Relaxed structures from a DFT study of interstitial Cu at the 30° Shockley partial in Si (Fd-3m)

They can include metastable forms and reference structures, such as a clean host or a free molecule. Learned potentials proposed many of the starting structures, and made any amorphous part.

The defect in the perfect supercell (CuSi576, charge +1), relaxed in r2SCAN:
577
Lattice="20.0042 -18.8602 0 20.0042 18.8602 0 0 0 15.3993" pbc="T T T"
Si 20 -16.503 0.002
Si 22.222 -15.718 0.003
Si 15.556 -13.358 0.002
Si 22.215 -13.361 0.004
Si 17.778 -12.572 0.002
Si 24.435 -12.569 0.014
Si 11.112 -10.215 0.002
Si 17.779 -10.215 0.002
Si 24.443 -10.212 0.001
Si 13.335 -9.43 0.002
Si 20.001 -9.428 0.002
Si 26.667 -9.426 0.014
Si 13.335 -7.073 0.002
Si 20.002 -7.071 0.002
Si 26.667 -7.067 0.001
Si 8.89 -6.288 0.002
Si 15.557 -6.287 0.002
Si 22.223 -6.284 0.002
Si 28.886 -6.274 0.014
Si 8.89 -3.93 0.002
Si 15.559 -3.93 0.002
Si 22.225 -3.927 0.002
Si 28.893 -3.917 0.004
Si 35.563 -3.926 0.002
Si 4.445 -3.144 0.002
Si 11.113 -3.146 0.002
Si 17.781 -3.144 0.002
Si 24.447 -3.141 0.002
Si 31.118 -3.138 0.003
Si 4.443 -0.787 0.002
Si 11.114 -0.789 0.003
Si 17.782 -0.786 0.002
Si 24.449 -0.783 0.002
Si 31.117 -0.781 0.002
Si 37.784 -0.785 0.002
Si -0.002 0 0.002
Si 6.667 -0.004 0.002
Si 13.336 -0.004 0.001
Si 20.004 0 0.002
Si 26.671 0.003 0.002
Si 33.34 0.003 0.002
Si 6.664 2.355 0.005
Si 13.341 2.354 0.002
Si 20.005 2.358 0.002
Si 26.672 2.36 0.002
Si 33.339 2.36 0.002
Si 15.562 3.141 0.002
Si 22.227 3.144 0.002
Si 28.894 3.145 0.002
Si 35.562 3.145 0.002
Si 8.882 5.489 0.016
Si 15.564 5.498 0.002
Si 22.228 5.502 0.002
Si 28.894 5.502 0.002
Si 17.785 6.288 0.001
Si 24.45 6.288 0.002
Si 31.117 6.288 0.002
Si 17.785 8.645 0.003
Si 24.45 8.645 0.002
Si 11.121 8.657 0.016
Si 20.007 9.432 0.002
Si 26.672 9.431 0.002
Si 13.337 11.793 0.005
Si 20.005 11.789 0.002
Si 26.672 11.788 0.002
Si 15.562 12.576 0.003
Si 22.227 12.574 0.002
Si 22.226 14.932 0.002
Si 17.782 15.718 0.002
Si 11.145 6.265 0.057
Si 18.89 -15.716 1.927
Si 18.888 -13.359 1.927
Si 25.557 -13.363 1.929
Si 14.446 -12.572 1.927
Si 21.109 -12.572 1.929
Si 14.446 -10.215 1.927
Si 21.112 -10.215 1.927
Si 27.778 -10.212 1.934
Si 10.001 -9.43 1.927
Si 16.668 -9.43 1.927
Si 23.334 -9.427 1.929
Si 29.996 -9.425 1.936
Si 10.001 -7.073 1.927
Si 16.669 -7.072 1.927
Si 23.335 -7.07 1.927
Si 30.008 -7.067 1.929
Si 12.224 -6.288 1.927
Si 18.891 -6.286 1.927
Si 25.557 -6.284 1.929
Si 32.23 -6.282 1.929
Si 5.555 -3.93 1.927
Si 12.225 -3.93 1.927
Si 18.892 -3.929 1.927
Si 25.559 -3.926 1.927
Si 32.229 -3.924 1.927
Si 7.778 -3.146 1.927
Si 14.447 -3.145 1.927
Si 21.114 -3.142 1.927
Si 27.78 -3.137 1.929
Si 34.452 -3.141 1.927
Si 1.109 -0.786 1.927
Si 7.778 -0.788 1.928
Si 14.449 -0.787 1.927
Si 21.115 -0.785 1.927
Si 27.782 -0.781 1.927
Si 34.451 -0.783 1.927
Si 3.332 -0.001 1.927
Si 10 -0.004 1.927
Si 16.671 -0.001 1.927
Si 23.337 0.002 1.927
Si 30.005 0.003 1.927
Si 36.673 0.001 1.927
Si 3.33 2.356 1.927
Si 10 2.354 1.93
Si 16.673 2.356 1.927
Si 23.338 2.359 1.927
Si 30.005 2.36 1.927
Si 36.672 2.358 1.927
Si 5.553 3.141 1.929
Si 12.226 3.126 1.93
Si 18.894 3.144 1.927
Si 25.56 3.145 1.927
Si 32.228 3.145 1.927
Si 18.895 5.501 1.927
Si 25.561 5.502 1.927
Si 32.228 5.502 1.927
Si 7.772 6.295 1.936
Si 14.465 6.291 1.93
Si 21.117 6.288 1.927
Si 27.783 6.288 1.927
Si 14.45 8.648 1.93
Si 21.117 8.645 1.927
Si 27.783 8.645 1.927
Si 16.674 9.434 1.927
Si 23.339 9.431 1.927
Si 16.672 11.791 1.928
Si 23.338 11.788 1.927
Si 18.895 12.575 1.927
Si 25.561 12.573 1.927
Si 18.892 14.933 1.927
Si 21.115 15.717 1.927
Si 12.255 5.48 1.976
Si 20.001 -16.503 3.852
Si 22.224 -15.717 3.852
Si 15.556 -13.358 3.852
Si 22.223 -13.36 3.852
Si 17.778 -12.572 3.852
Si 24.445 -12.572 3.853
Si 11.112 -10.215 3.852
Si 17.779 -10.215 3.851
Si 24.445 -10.215 3.852
Si 13.335 -9.43 3.852
Si 20.001 -9.429 3.852
Si 26.665 -9.425 3.857
Si 13.335 -7.072 3.852
Si 20.002 -7.071 3.852
Si 26.67 -7.068 3.852
Si 8.89 -6.287 3.852
Si 15.557 -6.287 3.852
Si 22.224 -6.284 3.852
Si 28.892 -6.283 3.853
Si 8.89 -3.93 3.852
Si 15.559 -3.93 3.851
Si 22.225 -3.927 3.852
Si 28.895 -3.925 3.852
Si 35.563 -3.926 3.852
Si 4.444 -3.144 3.852
Si 11.112 -3.145 3.852
Si 17.781 -3.144 3.852
Si 24.447 -3.141 3.852
Si 31.117 -3.14 3.852
Si 4.443 -0.787 3.852
Si 11.113 -0.787 3.852
Si 17.782 -0.786 3.852
Si 24.449 -0.784 3.852
Si 31.117 -0.783 3.852
Si 37.784 -0.784 3.852
Si -0.001 0 3.852
Si 6.666 -0.003 3.852
Si 13.337 -0.006 3.853
Si 20.004 0 3.852
Si 26.671 0.003 3.852
Si 33.34 0.002 3.852
Si 6.665 2.354 3.853
Si 13.341 2.351 3.857
Si 20.005 2.358 3.852
Si 26.671 2.36 3.852
Si 33.339 2.359 3.852
Si 8.887 3.14 3.853
Si 15.562 3.142 3.852
Si 22.227 3.144 3.852
Si 28.894 3.145 3.852
Si 35.561 3.145 3.852
Si 8.888 5.497 3.854
Si 15.567 5.499 3.857
Si 22.228 5.502 3.851
Si 28.894 5.502 3.852
Si 11.107 6.292 3.864
Si 17.787 6.288 3.853
Si 24.45 6.288 3.851
Si 31.117 6.288 3.852
Si 11.117 8.648 3.854
Si 17.783 8.646 3.852
Si 24.45 8.645 3.852
Si 13.338 9.435 3.853
Si 20.006 9.432 3.852
Si 26.672 9.431 3.852
Si 13.338 11.792 3.853
Si 20.005 11.789 3.852
Si 26.672 11.788 3.852
Si 15.56 12.577 3.852
Si 22.227 12.574 3.852
Si 22.226 14.931 3.852
Si 17.782 15.719 3.852
Si 18.891 -15.716 5.776
Si 18.89 -13.359 5.776
Si 25.557 -13.361 5.777
Si 14.445 -12.573 5.776
Si 21.113 -12.572 5.776
Si 14.446 -10.215 5.776
Si 21.112 -10.215 5.776
Si 27.782 -10.215 5.776
Si 10.001 -9.43 5.776
Si 16.669 -9.429 5.777
Si 23.333 -9.428 5.777
Si 30.003 -9.425 5.777
Si 10.001 -7.073 5.777
Si 16.669 -7.072 5.777
Si 23.335 -7.07 5.777
Si 30.007 -7.068 5.777
Si 12.223 -6.287 5.777
Si 18.891 -6.286 5.777
Si 25.557 -6.283 5.777
Si 32.229 -6.282 5.776
Si 5.556 -3.93 5.776
Si 12.224 -3.93 5.777
Si 18.892 -3.929 5.777
Si 25.559 -3.926 5.776
Si 32.229 -3.925 5.776
Si 7.778 -3.145 5.777
Si 14.447 -3.146 5.777
Si 21.114 -3.142 5.777
Si 27.782 -3.141 5.776
Si 34.452 -3.14 5.776
Si 1.109 -0.786 5.776
Si 7.778 -0.788 5.776
Si 14.45 -0.79 5.777
Si 21.115 -0.785 5.777
Si 27.783 -0.783 5.776
Si 34.451 -0.783 5.776
Si 3.332 -0.001 5.776
Si 10 -0.003 5.777
Si 16.671 -0.002 5.777
Si 23.337 0.001 5.777
Si 30.005 0.002 5.776
Si 36.674 0.001 5.776
Si 3.331 2.356 5.776
Si 10.002 2.355 5.777
Si 16.673 2.356 5.777
Si 23.338 2.359 5.777
Si 30.005 2.36 5.776
Si 36.672 2.359 5.776
Si 5.553 3.142 5.776
Si 12.224 3.14 5.777
Si 18.895 3.144 5.777
Si 25.56 3.145 5.777
Si 32.228 3.145 5.776
Si 12.231 5.497 5.777
Si 18.898 5.501 5.777
Si 25.56 5.503 5.777
Si 32.227 5.502 5.776
Si 7.774 6.288 5.777
Si 14.451 6.289 5.777
Si 21.119 6.288 5.777
Si 27.783 6.288 5.777
Si 14.45 8.646 5.777
Si 21.116 8.645 5.777
Si 27.783 8.645 5.776
Si 16.672 9.433 5.777
Si 23.338 9.431 5.777
Si 16.671 11.79 5.777
Si 23.338 11.788 5.776
Si 18.894 12.575 5.777
Si 25.561 12.573 5.777
Si 18.892 14.932 5.776
Si 21.115 15.717 5.776
Si 20.001 -16.503 7.701
Si 22.224 -15.717 7.701
Si 15.556 -13.358 7.701
Si 22.223 -13.36 7.701
Si 17.779 -12.572 7.7
Si 24.445 -12.572 7.7
Si 11.112 -10.215 7.701
Si 17.779 -10.215 7.701
Si 24.445 -10.215 7.7
Si 13.335 -9.43 7.701
Si 20.002 -9.429 7.701
Si 26.665 -9.425 7.695
Si 13.335 -7.072 7.701
Si 20.002 -7.071 7.701
Si 26.67 -7.068 7.7
Si 8.89 -6.287 7.701
Si 15.557 -6.287 7.702
Si 22.224 -6.285 7.701
Si 28.892 -6.283 7.7
Si 8.89 -3.93 7.701
Si 15.559 -3.93 7.702
Si 22.225 -3.927 7.701
Si 28.895 -3.925 7.701
Si 35.563 -3.926 7.701
Si 4.444 -3.144 7.701
Si 11.112 -3.145 7.702
Si 17.781 -3.144 7.702
Si 24.447 -3.141 7.701
Si 31.117 -3.14 7.701
Si 4.443 -0.787 7.701
Si 11.113 -0.788 7.701
Si 17.782 -0.786 7.702
Si 24.449 -0.784 7.702
Si 31.117 -0.783 7.701
Si 37.784 -0.784 7.701
Si -0.001 0 7.701
Si 6.666 -0.003 7.701
Si 13.337 -0.006 7.701
Si 20.004 0 7.702
Si 26.671 0.003 7.701
Si 33.34 0.002 7.701
Si 6.665 2.355 7.7
Si 13.341 2.351 7.697
Si 20.005 2.358 7.702
Si 26.672 2.36 7.701
Si 33.339 2.359 7.701
Si 8.887 3.14 7.7
Si 15.562 3.142 7.701
Si 22.227 3.144 7.702
Si 28.894 3.145 7.701
Si 35.561 3.145 7.701
Si 8.888 5.497 7.699
Si 15.567 5.499 7.697
Si 22.228 5.502 7.702
Si 28.894 5.502 7.701
Si 11.107 6.292 7.69
Si 17.787 6.288 7.701
Si 24.45 6.288 7.702
Si 31.117 6.288 7.701
Si 11.116 8.648 7.699
Si 17.783 8.646 7.701
Si 24.45 8.645 7.701
Si 13.338 9.435 7.7
Si 20.006 9.432 7.702
Si 26.672 9.431 7.701
Si 13.338 11.792 7.7
Si 20.005 11.789 7.701
Si 26.672 11.788 7.701
Si 15.561 12.577 7.701
Si 22.227 12.574 7.701
Si 22.226 14.931 7.701
Si 17.782 15.719 7.701
Si 18.89 -15.716 9.626
Si 18.888 -13.359 9.626
Si 25.557 -13.363 9.624
Si 14.446 -12.572 9.626
Si 21.109 -12.572 9.623
Si 14.446 -10.215 9.626
Si 21.112 -10.215 9.626
Si 27.778 -10.211 9.618
Si 10.001 -9.43 9.626
Si 16.668 -9.43 9.626
Si 23.334 -9.427 9.625
Si 29.996 -9.425 9.617
Si 10.001 -7.073 9.626
Si 16.669 -7.072 9.626
Si 23.335 -7.07 9.626
Si 30.008 -7.067 9.624
Si 12.224 -6.288 9.626
Si 18.891 -6.286 9.626
Si 25.557 -6.284 9.625
Si 32.23 -6.282 9.624
Si 5.555 -3.93 9.626
Si 12.225 -3.93 9.626
Si 18.892 -3.929 9.626
Si 25.559 -3.926 9.626
Si 32.229 -3.924 9.625
Si 7.778 -3.146 9.626
Si 14.447 -3.145 9.627
Si 21.114 -3.142 9.626
Si 27.78 -3.138 9.623
Si 34.452 -3.14 9.626
Si 1.109 -0.786 9.626
Si 7.778 -0.788 9.625
Si 14.449 -0.787 9.626
Si 21.115 -0.785 9.626
Si 27.782 -0.781 9.626
Si 34.451 -0.783 9.626
Si 3.332 -0.001 9.626
Si 10 -0.004 9.626
Si 16.671 -0.001 9.627
Si 23.337 0.002 9.626
Si 30.005 0.003 9.626
Si 36.673 0.001 9.626
Si 3.33 2.356 9.625
Si 9.999 2.354 9.623
Si 16.673 2.356 9.626
Si 23.338 2.359 9.626
Si 30.005 2.36 9.626
Si 36.672 2.359 9.626
Si 5.553 3.141 9.624
Si 12.226 3.126 9.624
Si 18.894 3.144 9.627
Si 25.56 3.145 9.626
Si 32.228 3.145 9.626
Si 12.255 5.48 9.578
Si 18.895 5.501 9.626
Si 25.561 5.502 9.626
Si 32.227 5.502 9.626
Si 7.772 6.295 9.617
Si 14.465 6.291 9.624
Si 21.117 6.288 9.627
Si 27.783 6.288 9.626
Si 14.45 8.648 9.623
Si 21.117 8.645 9.626
Si 27.783 8.645 9.626
Si 16.674 9.434 9.626
Si 23.339 9.431 9.626
Si 16.672 11.791 9.625
Si 23.338 11.788 9.626
Si 18.894 12.576 9.626
Si 25.561 12.573 9.626
Si 18.893 14.933 9.626
Si 21.115 15.717 9.626
Si 22.223 -15.718 11.55
Si 22.215 -13.361 11.549
Si 24.435 -12.569 11.539
Si 26.667 -9.426 11.539
Si 28.886 -6.274 11.539
Si 28.893 -3.917 11.549
Si 31.118 -3.138 11.549
Si 11.114 -0.789 11.55
Si 6.664 2.354 11.548
Si 8.881 5.489 11.538
Si 11.144 6.265 11.497
Si 17.785 8.645 11.55
Si 11.121 8.657 11.537
Si 13.338 11.793 11.548
Si 20 -16.503 11.551
Si 15.556 -13.358 11.551
Si 17.778 -12.572 11.551
Si 11.112 -10.215 11.551
Si 17.779 -10.215 11.551
Si 24.444 -10.212 11.552
Si 13.335 -9.43 11.551
Si 20.001 -9.429 11.551
Si 13.335 -7.073 11.551
Si 20.001 -7.071 11.551
Si 26.667 -7.068 11.552
Si 8.89 -6.287 11.551
Si 15.557 -6.287 11.551
Si 22.223 -6.284 11.551
Si 8.89 -3.93 11.551
Si 15.559 -3.93 11.551
Si 22.225 -3.927 11.551
Si 35.563 -3.926 11.55
Si 4.445 -3.144 11.551
Si 11.113 -3.146 11.551
Si 17.781 -3.144 11.551
Si 24.447 -3.141 11.551
Si 4.443 -0.787 11.55
Si 17.782 -0.786 11.551
Si 24.449 -0.783 11.551
Si 31.117 -0.781 11.551
Si 37.784 -0.785 11.551
Si -0.002 0 11.551
Si 6.667 -0.004 11.55
Si 13.336 -0.004 11.552
Si 20.004 0 11.551
Si 26.671 0.003 11.551
Si 33.34 0.003 11.551
Si 13.341 2.354 11.552
Si 20.005 2.358 11.551
Si 26.672 2.36 11.551
Si 33.339 2.36 11.551
Si 8.891 3.13 11.555
Si 15.562 3.141 11.552
Si 22.227 3.144 11.551
Si 28.894 3.145 11.551
Si 35.562 3.145 11.551
Si 15.564 5.498 11.552
Si 22.228 5.502 11.551
Si 28.894 5.502 11.551
Si 17.785 6.288 11.552
Si 24.45 6.288 11.551
Si 31.117 6.288 11.551
Si 24.45 8.645 11.551
Si 13.349 9.435 11.555
Si 20.007 9.432 11.551
Si 26.672 9.431 11.551
Si 20.005 11.789 11.551
Si 26.672 11.788 11.551
Si 15.562 12.576 11.551
Si 22.227 12.574 11.551
Si 22.226 14.931 11.551
Si 17.782 15.718 11.551
Si 18.891 -15.716 13.476
Si 18.888 -13.359 13.476
Si 25.499 -13.38 13.476
Si 14.446 -12.572 13.476
Si 21.11 -12.572 13.476
Si 14.446 -10.215 13.476
Si 21.111 -10.215 13.476
Si 27.766 -10.203 13.476
Si 10.001 -9.43 13.476
Si 16.668 -9.429 13.476
Si 23.333 -9.426 13.476
Si 30.005 -9.359 13.476
Si 10.001 -7.073 13.476
Si 16.669 -7.072 13.476
Si 23.334 -7.069 13.476
Si 30.005 -7.006 13.476
Si 12.224 -6.287 13.476
Si 18.891 -6.286 13.476
Si 25.555 -6.283 13.476
Si 32.243 -6.274 13.476
Si 5.555 -3.93 13.476
Si 12.224 -3.93 13.476
Si 18.892 -3.929 13.476
Si 25.559 -3.925 13.476
Si 32.23 -3.917 13.476
Si 7.778 -3.146 13.476
Si 14.447 -3.145 13.476
Si 21.114 -3.142 13.476
Si 27.78 -3.138 13.476
Si 34.455 -3.138 13.476
Si 1.108 -0.787 13.476
Si 7.777 -0.789 13.476
Si 14.449 -0.788 13.476
Si 21.115 -0.785 13.476
Si 27.782 -0.781 13.476
Si 34.451 -0.781 13.476
Si 3.331 -0.004 13.476
Si 10.001 -0.011 13.476
Si 16.671 -0.002 13.476
Si 23.337 0.002 13.476
Si 30.005 0.003 13.476
Si 36.674 0.002 13.476
Si 10.002 2.346 13.476
Si 3.323 2.352 13.476
Si 16.674 2.355 13.476
Si 23.338 2.359 13.476
Si 30.005 2.36 13.476
Si 36.672 2.359 13.476
Si 5.55 3.126 13.476
Si 12.22 3.13 13.477
Si 18.895 3.143 13.476
Si 25.56 3.145 13.476
Si 32.228 3.145 13.476
Si 12.241 5.49 13.477
Si 18.896 5.501 13.476
Si 25.561 5.502 13.476
Si 32.227 5.502 13.476
Si 7.712 6.264 13.476
Si 14.459 6.296 13.477
Si 21.118 6.288 13.476
Si 27.783 6.288 13.476
Cu 9.998 7.076 13.476
Si 14.458 8.649 13.476
Si 21.117 8.645 13.476
Si 27.783 8.645 13.476
Si 16.68 9.435 13.476
Si 23.339 9.431 13.476
Si 16.672 11.791 13.476
Si 23.338 11.788 13.476
Si 18.895 12.576 13.476
Si 25.561 12.573 13.476
Si 18.892 14.932 13.476
Si 21.115 15.716 13.476
Si 8.891 3.13 15.397
Si 13.349 9.434 15.397
